Relaxed structures from a DFT study of the etch step CF3I(g) → CF3 (on 1 O) + I (on 2 Hf) (CF3I breaking its C-I bond) on bare monoclinic HfO2(001)

They can include metastable forms and reference structures, such as a clean host or a free molecule. Learned potentials proposed many of the starting structures, and made any amorphous part.

A slab (CF3Hf32IO64), relaxed in r2SCAN+rVV10 with the first 24 atoms held:
101
Lattice="10.179 0 0 0 10.3684 0 0 0 27.5" pbc="T T F"
O 4.043 3.686 6
O 9.132 3.686 6
O 4.043 8.87 6
O 9.132 8.87 6
O 1.29 1.035 6.263
O 6.38 1.035 6.263
O 1.29 6.219 6.263
O 6.38 6.219 6.263
Hf 2.806 4.949 6.895
Hf 7.896 4.949 6.895
Hf 2.806 10.133 6.895
Hf 7.896 10.133 6.895
Hf 0.106 2.399 7.099
Hf 5.196 2.399 7.099
Hf 0.106 7.583 7.099
Hf 5.196 7.583 7.099
O 1.55 3.67 7.667
O 6.64 3.67 7.667
O 1.55 8.854 7.667
O 6.64 8.854 7.667
O 3.633 1.3 7.998
O 8.723 1.3 7.998
O 3.633 6.484 7.998
O 8.723 6.484 7.998
O 3.925 3.965 8.594
O 9.014 3.967 8.594
O 9.016 9.15 8.592
O 3.924 9.151 8.598
O 0.875 1.598 8.985
O 5.962 1.601 8.987
O 0.874 6.783 8.983
O 5.964 6.784 8.986
Hf 2.462 2.816 9.474
Hf 7.551 2.817 9.471
Hf 2.461 8 9.473
Hf 7.553 8 9.47
Hf 4.744 0.24 9.819
Hf 9.835 0.237 9.816
Hf 4.745 5.421 9.817
Hf 9.833 5.425 9.817
O 1.227 4.178 10.291
O 6.318 4.176 10.294
O 1.227 9.359 10.296
O 6.324 9.369 10.284
O 3.195 1.321 10.728
O 8.288 1.323 10.725
O 3.199 6.505 10.721
O 8.287 6.507 10.724
O 3.583 3.858 11.211
O 8.673 3.864 11.209
O 3.586 9.048 11.219
O 8.684 9.051 11.205
O 0.465 1.012 11.647
O 0.469 6.202 11.642
O 5.551 6.186 11.649
O 5.552 1.006 11.654
Hf 7.129 4.948 12.12
Hf 2.043 4.954 12.114
Hf 2.043 10.138 12.122
Hf 7.133 10.132 12.112
Hf 4.316 2.367 12.478
Hf 9.405 2.373 12.463
Hf 4.325 7.555 12.467
Hf 9.422 7.567 12.467
O 0.805 3.604 12.947
O 5.934 8.748 12.923
O 5.902 3.591 12.955
O 0.838 8.774 12.967
O 7.935 1.227 13.346
O 2.858 6.41 13.338
O 7.948 6.416 13.34
O 2.857 1.209 13.354
O 3.146 3.888 13.922
O 8.236 3.894 13.929
O 8.266 9.073 13.914
O 3.174 9.066 13.968
O 0.13 1.528 14.272
O 5.213 1.535 14.297
O 0.144 6.72 14.277
O 5.221 6.719 14.284
Hf 1.566 2.814 14.829
Hf 6.671 2.794 14.838
Hf 6.708 7.963 14.808
Hf 1.594 7.982 14.857
Hf 9.048 0.25 15.038
Hf 3.975 5.411 15.031
Hf 9.069 5.428 15.034
Hf 3.97 0.234 15.082
O 5.593 9.378 15.621
O 0.382 4.162 15.687
O 5.492 4.158 15.682
O 0.384 9.351 15.686
O 7.83 1.521 15.946
O 2.715 1.564 15.93
O 2.688 6.61 15.93
O 7.844 6.686 15.943
F 5.013 7.199 17.558
I 3.066 9.427 17.822
C 4.699 8.11 18.47
F 5.768 8.841 18.732
F 4.311 7.489 19.576

A slab (CF3Hf32IO64), relaxed in r2SCAN+rVV10 with the first 24 atoms held:
101
Lattice="10.179 0 0 0 10.3684 0 0 0 27.5" pbc="T T F"
O 4.043 3.686 6
O 9.132 3.686 6
O 4.043 8.87 6
O 9.132 8.87 6
O 1.29 1.035 6.263
O 6.38 1.035 6.263
O 1.29 6.219 6.263
O 6.38 6.219 6.263
Hf 2.806 4.949 6.895
Hf 7.896 4.949 6.895
Hf 2.806 10.133 6.895
Hf 7.896 10.133 6.895
Hf 0.106 2.399 7.099
Hf 5.196 2.399 7.099
Hf 0.106 7.583 7.099
Hf 5.196 7.583 7.099
O 1.55 3.67 7.667
O 6.64 3.67 7.667
O 1.55 8.854 7.667
O 6.64 8.854 7.667
O 3.633 1.3 7.998
O 8.723 1.3 7.998
O 3.633 6.484 7.998
O 8.723 6.484 7.998
O 3.925 3.965 8.593
O 9.014 3.967 8.594
O 3.924 9.151 8.597
O 9.015 9.15 8.595
O 0.875 1.598 8.986
O 5.964 1.599 8.985
O 0.875 6.783 8.982
O 5.965 6.784 8.985
Hf 2.462 2.816 9.473
Hf 7.551 2.817 9.471
Hf 2.46 7.999 9.472
Hf 7.552 8 9.473
Hf 4.744 0.24 9.819
Hf 9.836 0.237 9.817
Hf 4.746 5.42 9.815
Hf 9.832 5.426 9.816
O 1.227 4.179 10.29
O 6.316 4.175 10.295
O 1.226 9.358 10.296
O 6.32 9.365 10.291
O 3.197 1.32 10.727
O 8.289 1.324 10.725
O 3.199 6.503 10.72
O 8.287 6.508 10.724
O 3.585 3.857 11.208
O 8.671 3.865 11.208
O 3.586 9.047 11.217
O 8.681 9.052 11.212
O 0.467 1.012 11.648
O 5.555 1.011 11.649
O 0.47 6.206 11.638
O 5.552 6.189 11.647
Hf 7.126 4.945 12.123
Hf 2.047 4.961 12.109
Hf 2.041 10.132 12.123
Hf 7.133 10.138 12.117
Hf 4.316 2.365 12.474
Hf 9.408 2.376 12.461
Hf 4.329 7.56 12.466
Hf 9.421 7.563 12.469
O 0.798 3.62 12.945
O 5.926 8.765 12.94
O 5.902 3.584 12.956
O 0.835 8.77 12.965
O 2.858 1.208 13.35
O 7.941 1.231 13.346
O 2.854 6.424 13.336
O 7.946 6.414 13.34
O 3.143 3.897 13.906
O 8.234 3.892 13.93
O 8.26 9.078 13.931
O 3.167 9.073 13.963
O 0.139 1.537 14.271
O 5.22 1.512 14.296
O 0.14 6.715 14.279
O 5.234 6.708 14.272
Hf 6.689 2.765 14.833
Hf 1.547 2.851 14.83
Hf 1.617 7.956 14.848
Hf 6.691 7.976 14.82
Hf 9.084 0.235 15.042
Hf 4.003 5.391 15.024
Hf 9.047 5.439 15.037
Hf 3.923 0.269 15.083
O 5.515 4.138 15.675
O 0.357 4.182 15.697
O 0.424 9.335 15.676
O 5.53 9.34 15.666
O 7.846 1.488 15.945
O 2.726 1.638 15.913
O 2.729 6.592 15.928
O 7.822 6.7 15.946
I 3.505 9.323 17.822
F 1.154 0.679 18.241
F 0.758 8.994 18.778
C 1.653 9.97 18.817
F 1.934 10.244 20.088

A slab (CF3Hf32IO64), relaxed in r2SCAN+rVV10 with the first 24 atoms held:
101
Lattice="10.179 0 0 0 10.3684 0 0 0 27.5" pbc="T T F"
O 4.043 3.686 6
O 9.132 3.686 6
O 4.043 8.87 6
O 9.132 8.87 6
O 1.29 1.035 6.263
O 6.38 1.035 6.263
O 1.29 6.219 6.263
O 6.38 6.219 6.263
Hf 2.806 4.949 6.895
Hf 7.896 4.949 6.895
Hf 2.806 10.133 6.895
Hf 7.896 10.133 6.895
Hf 0.106 2.399 7.099
Hf 5.196 2.399 7.099
Hf 0.106 7.583 7.099
Hf 5.196 7.583 7.099
O 1.55 3.67 7.667
O 6.64 3.67 7.667
O 1.55 8.854 7.667
O 6.64 8.854 7.667
O 3.633 1.3 7.998
O 8.723 1.3 7.998
O 3.633 6.484 7.998
O 8.723 6.484 7.998
O 3.924 3.967 8.596
O 9.013 3.965 8.595
O 9.012 9.15 8.599
O 3.927 9.15 8.593
O 0.874 1.601 8.985
O 5.965 1.6 8.984
O 0.876 6.782 8.983
O 5.964 6.785 8.984
Hf 2.46 2.817 9.473
Hf 7.548 2.819 9.474
Hf 2.464 8 9.47
Hf 7.547 8.004 9.476
Hf 4.747 0.238 9.818
Hf 9.834 0.24 9.817
Hf 4.743 5.426 9.817
Hf 9.833 5.424 9.813
O 1.223 4.173 10.296
O 6.315 4.179 10.294
O 1.233 9.368 10.283
O 6.321 9.367 10.298
O 3.2 1.326 10.725
O 8.287 1.324 10.728
O 3.199 6.51 10.724
O 8.289 6.51 10.724
O 3.578 3.867 11.216
O 8.67 3.864 11.213
O 3.593 9.053 11.207
O 8.677 9.054 11.224
O 0.463 1.007 11.647
O 5.557 1.018 11.646
O 0.464 6.191 11.638
O 5.561 6.205 11.64
Hf 2.032 4.947 12.122
Hf 7.129 4.955 12.121
Hf 2.041 10.13 12.114
Hf 7.138 10.15 12.13
Hf 4.313 2.37 12.465
Hf 9.405 2.368 12.467
Hf 4.332 7.566 12.464
Hf 9.417 7.555 12.463
O 0.848 8.742 12.922
O 0.812 3.588 12.961
O 5.889 3.606 12.95
O 5.926 8.78 12.954
O 2.851 1.215 13.345
O 2.863 6.41 13.338
O 7.942 6.42 13.344
O 7.939 1.241 13.357
O 3.14 3.885 13.946
O 8.231 3.902 13.93
O 3.176 9.064 13.926
O 8.259 9.096 13.975
O 0.142 1.51 14.269
O 5.218 1.526 14.271
O 0.149 6.683 14.255
O 5.239 6.715 14.27
Hf 1.57 2.798 14.85
Hf 6.669 2.798 14.822
Hf 1.628 7.928 14.803
Hf 6.679 7.994 14.841
Hf 3.965 0.244 15.043
Hf 3.998 5.412 15.034
Hf 9.052 5.435 15.04
Hf 9.107 0.236 15.1
O 0.457 9.29 15.618
O 0.377 4.158 15.68
O 5.502 4.159 15.685
O 5.485 9.351 15.679
O 2.736 1.517 15.943
O 7.795 1.533 15.943
O 2.759 6.652 15.942
O 7.828 6.705 15.943
I 9.84 1.242 17.976
F 2.017 9.851 18.142
C 1.491 0.446 18.885
F 2.382 1.414 19.039
F 1.193 10.312 20.081
